Relaxed structures from a DFT study of the gas-phase ligand exchange Ru(C2H5)Cp(CO)2 + SiH2Cl2 → RuHCp(CO)2 + SiHCl2CH2CH3

They can include metastable forms and fragments. Learned potentials proposed many of the starting structures.

A free molecule (2 C, 2 Cl, 6 H and 1 Si atoms, singlet), relaxed in ωB97X-D3(BJ):
11
pbc="F F F"
C -0.264 -1.362 0.313
H -0.076 -1.727 -0.709
H 0.663 -1.503 0.891
H -1.04 -2.002 0.761
C -0.694 0.109 0.305
H -1.631 0.244 -0.262
H -0.895 0.468 1.33
Si 0.558 1.256 -0.434
H 0.134 2.669 -0.435
Cl 0.931 0.715 -2.374
Cl 2.314 1.133 0.613
